Relaxed structures: PdAl with Sb on 4 of 12 Al sites

The cell and atoms relaxed within their starting symmetry. The learned potential PET-MAD chose the sites of any additives.

The crystal (Al8Pd12Sb4), relaxed in r2SCAN:
{"group": "P3", "cell": {"a": 6.969, "c": 9.278}, "sites": [["Al", "1a", 0, 0, 0.1522], ["Al", "1b", "1/3", "2/3", 0.8561], ["Al", "3d", 0.2701, 0.0388, 0.7414], ["Al", "3d", 0.4367, 0.0611, 0.0338], ["Pd", "1a", 0, 0, 0.5419], ["Pd", "1b", "1/3", "2/3", 0.1342], ["Pd", "1c", "2/3", "1/3", 0.8243], ["Pd", "3d", 0.0342, 0.7684, 0.947], ["Pd", "3d", 0.0751, 0.6392, 0.6455], ["Pd", "3d", 0.4018, 0.2991, 0.2398], ["Sb", "1c", "2/3", "1/3", 0.526], ["Sb", "3d", 0.0967, 0.3681, 0.3809]]}
